Relaxed crystal structures

Li2Cu2ZrS4 (C2/m), relaxed in r2SCAN:
{"group": "C2/m", "cell": {"a": 13.728, "b": 3.664, "c": 7.044, "beta": 119.87}, "sites": [["Li", "4i", 0.1547, 0, 0.5324], ["Cu", "4i", 0.3231, 0, 0.0231], ["Zr", "2a", 0, 0, 0], ["S", "4i", 0.2201, 0, 0.2171], ["S", "4i", 0.4907, 0, 0.7343]]}

Li2ZrS3 (C2/c), relaxed in r2SCAN:
{"group": "C2/c", "cell": {"a": 6.483, "b": 11.047, "c": 6.395, "beta": 110.71}, "sites": [["Zr", "4e", 0, 0.0854, 0.25], ["Li", "4e", 0, 0.4145, 0.25], ["Li", "4e", 0, 0.7534, 0.25], ["S", "4d", 0.25, 0.25, 0.5], ["S", "8f", 0.2616, 0.5778, 0.4935]]}

Li2ZrS3 (Immm), relaxed in r2SCAN:
{"group": "Immm", "cell": {"a": 3.693, "b": 11.248, "c": 5.144}, "sites": [["Zr", "2a", 0, 0, 0], ["Li", "4g", 0, 0.3394, 0], ["S", "2c", 0.5, 0.5, 0], ["S", "4h", 0, 0.3418, 0.5]]}

Li2ZrS3 (P-1), relaxed in r2SCAN:
{"group": "P-1", "cell": {"a": 6.433, "b": 6.463, "c": 18.397, "alpha": 79.38, "beta": 90.16, "gamma": 120.96}, "sites": [["Zr", "2i", 0.1411, 0.1122, 0.0833], ["Zr", "2i", 0.4233, 0.3368, 0.2499], ["Zr", "2i", 0.7033, 0.561, 0.417], ["Li", "2i", 0.4777, 0.7716, 0.0833], ["Li", "2i", 0.8024, 0.4504, 0.0835], ["Li", "2i", 0.7589, 0.9939, 0.2499], ["Li", "2i", 0.0805, 0.6738, 0.2507], ["Li", "2i", 0.0359, 0.2264, 0.4167], ["Li", "2i", 0.3595, 0.8865, 0.4163], ["S", "1e", 0.5, 0.5, 0], ["S", "2i", 0.1594, 0.8426, 0.0001], ["S", "2i", 0.7811, 0.7226, 0.1666], ["S", "2i", 0.438, 0.0638, 0.1671], ["S", "2i", 0.1201, 0.3793, 0.1667], ["S", "2i", 0.062, 0.9494, 0.3354], ["S", "2i", 0.7164, 0.2864, 0.3341], ["S", "2i", 0.4033, 0.6042, 0.332], ["S", "1g", 0, 0.5, 0.5], ["S", "2i", 0.6556, 0.8163, 0.498]]}

Li6Zr4S11 (C2/m), relaxed in r2SCAN:
{"group": "C2/m", "cell": {"a": 12.453, "b": 3.691, "c": 17.126, "beta": 91.23}, "sites": [["Zr", "4i", 0.09, 0, 0.1364], ["Zr", "4i", 0.2802, 0, 0.4058], ["Li", "4i", 0.3685, 0, 0.0439], ["Li", "4i", 0.5464, 0, 0.3175], ["Li", "4i", 0.811, 0, 0.2295], ["S", "2a", 0, 0, 0], ["S", "4i", 0.1794, 0, 0.2735], ["S", "4i", 0.3513, 0, 0.5477], ["S", "4i", 0.4613, 0, 0.1793], ["S", "4i", 0.7193, 0, 0.0935], ["S", "4i", 0.9052, 0, 0.365]]}

Li10Zr6S17 (C2/m), relaxed in r2SCAN:
{"group": "C2/m", "cell": {"a": 12.421, "b": 3.69, "c": 26.767, "beta": 81.58}, "sites": [["Zr", "4i", 0.0586, 0, 0.0882], ["Zr", "4i", 0.1753, 0, 0.2648], ["Zr", "4i", 0.3025, 0, 0.4391], ["Li", "4i", 0.3583, 0, 0.0284], ["Li", "4i", 0.4753, 0, 0.2049], ["Li", "4i", 0.7588, 0, 0.1481], ["Li", "4i", 0.5894, 0, 0.3818], ["Li", "4i", 0.8747, 0, 0.3249], ["S", "2a", 0, 0, 0], ["S", "4i", 0.1172, 0, 0.1765], ["S", "4i", 0.2325, 0, 0.3535], ["S", "4i", 0.3402, 0, 0.5309], ["S", "4i", 0.4192, 0, 0.1162], ["S", "4i", 0.5361, 0, 0.2925], ["S", "4i", 0.6978, 0, 0.0603], ["S", "4i", 0.8148, 0, 0.237], ["S", "4i", 0.9373, 0, 0.4127]]}

Li8Zr5S14 (C2/m), relaxed in r2SCAN:
{"group": "C2/m", "cell": {"a": 12.433, "b": 3.692, "c": 21.871, "beta": 85.34}, "sites": [["Zr", "2a", 0, 0, 0], ["Zr", "4i", 0.1418, 0, 0.2144], ["Zr", "4i", 0.2937, 0, 0.426], ["Li", "4i", 0.4333, 0, 0.1417], ["Li", "4i", 0.7087, 0, 0.0727], ["Li", "4i", 0.5723, 0, 0.3566], ["Li", "4i", 0.8497, 0, 0.2874], ["S", "4i", 0.0712, 0, 0.1071], ["S", "4i", 0.2117, 0, 0.3221], ["S", "4i", 0.3446, 0, 0.5375], ["S", "4i", 0.5068, 0, 0.248], ["S", "4i", 0.3648, 0, 0.034], ["S", "4i", 0.7772, 0, 0.1806], ["S", "4i", 0.9247, 0, 0.394]]}

Li6Zr4S11 (C2/m), relaxed in r2SCAN:
{"group": "C2/m", "cell": {"a": 11.798, "b": 5.145, "c": 13.608, "beta": 107.59}, "sites": [["Zr", "4i", 0.217, 0, 0.0921], ["Zr", "4i", 0.4093, 0, 0.3619], ["Li", "4i", 0.9525, 0, 0.18], ["Li", "4i", 0.6752, 0, 0.2814], ["Li", "4i", 0.1293, 0, 0.4601], ["S", "2a", 0, 0, 0], ["S", "4i", 0.7285, 0, 0.0802], ["S", "4i", 0.9035, 0, 0.3629], ["S", "4i", 0.442, 0, 0.1891], ["S", "4i", 0.1832, 0, 0.2667], ["S", "4i", 0.6303, 0, 0.4587]]}

Li6Zr4S11 (P-1), relaxed in r2SCAN:
{"group": "P-1", "cell": {"a": 6.363, "b": 6.514, "c": 9.653, "alpha": 96.25, "beta": 90.61, "gamma": 97.02}, "sites": [["Zr", "2i", 0.3224, 0.9057, 0.1357], ["Zr", "2i", 0.9479, 0.7206, 0.4066], ["Li", "2i", 0.5815, 0.5265, 0.6796], ["Li", "2i", 0.2176, 0.3416, 0.952], ["Li", "2i", 0.8477, 0.1599, 0.2292], ["S", "1a", 0, 0, 0], ["S", "2i", 0.6315, 0.8128, 0.2728], ["S", "2i", 0.2543, 0.6176, 0.5464], ["S", "2i", 0.8986, 0.4332, 0.8173], ["S", "2i", 0.5362, 0.2533, 0.0899], ["S", "2i", 0.1698, 0.0752, 0.3646]]}

Li6Zr4S11 (P-1), relaxed in r2SCAN:
{"group": "P-1", "cell": {"a": 6.431, "b": 6.418, "c": 9.836, "alpha": 82.34, "beta": 87.84, "gamma": 78.73}, "sites": [["Zr", "2i", 0.8587, 0.8307, 0.2257], ["Zr", "2i", 0.5958, 0.4578, 0.6862], ["Li", "2i", 0.3183, 0.0853, 0.1433], ["Li", "2i", 0.0636, 0.7366, 0.5985], ["Li", "2i", 0.7733, 0.3614, 0.0475], ["S", "1a", 0, 0, 0], ["S", "2i", 0.7104, 0.6312, 0.4466], ["S", "2i", 0.4431, 0.2757, 0.8991], ["S", "2i", 0.1635, 0.8919, 0.3583], ["S", "2i", 0.903, 0.5348, 0.8117], ["S", "2i", 0.6317, 0.1814, 0.2682]]}

Li6Zr4S11 (C2/m), relaxed in r2SCAN:
{"group": "C2/m", "cell": {"a": 6.353, "b": 40.322, "c": 6.257, "beta": 91.57}, "sites": [["Zr", "4g", 0, 0.0906, 0], ["Zr", "4g", 0, 0.2717, 0], ["Zr", "4g", 0, 0.3614, 0], ["Zr", "4g", 0, 0.4555, 0], ["Li", "2a", 0, 0, 0], ["Li", "4g", 0, 0.1812, 0], ["Li", "2c", 0, 0, 0.5], ["Li", "4h", 0, 0.1761, 0.5], ["Li", "4h", 0, 0.2729, 0.5], ["Li", "4h", 0, 0.3635, 0.5], ["Li", "4h", 0, 0.4553, 0.5], ["S", "4i", 0.6589, 0, 0.2472], ["S", "8j", 0.6726, 0.0909, 0.2352], ["S", "8j", 0.6594, 0.1819, 0.2453], ["S", "8j", 0.6781, 0.271, 0.2395], ["S", "8j", 0.6781, 0.3642, 0.232], ["S", "8j", 0.6787, 0.4537, 0.2319]]}

Li6Zr4S11 (C2/m), relaxed in r2SCAN:
{"group": "C2/m", "cell": {"a": 6.385, "b": 40.752, "c": 6.433, "beta": 108.64}, "sites": [["Zr", "4g", 0, 0.0904, 0], ["Zr", "4g", 0, 0.2718, 0], ["Zr", "4g", 0, 0.3618, 0], ["Zr", "4g", 0, 0.4554, 0], ["Li", "2a", 0, 0, 0], ["Li", "4g", 0, 0.1796, 0], ["Li", "2d", 0, 0.5, 0.5], ["Li", "4h", 0, 0.3233, 0.5], ["Li", "4h", 0, 0.2275, 0.5], ["Li", "4h", 0, 0.137, 0.5], ["Li", "4h", 0, 0.0447, 0.5], ["S", "4i", 0.7327, 0, 0.2476], ["S", "8j", 0.7453, 0.0908, 0.2398], ["S", "8j", 0.7332, 0.1816, 0.2461], ["S", "8j", 0.7514, 0.2708, 0.2415], ["S", "8j", 0.7459, 0.3645, 0.2337], ["S", "8j", 0.747, 0.4537, 0.2337]]}
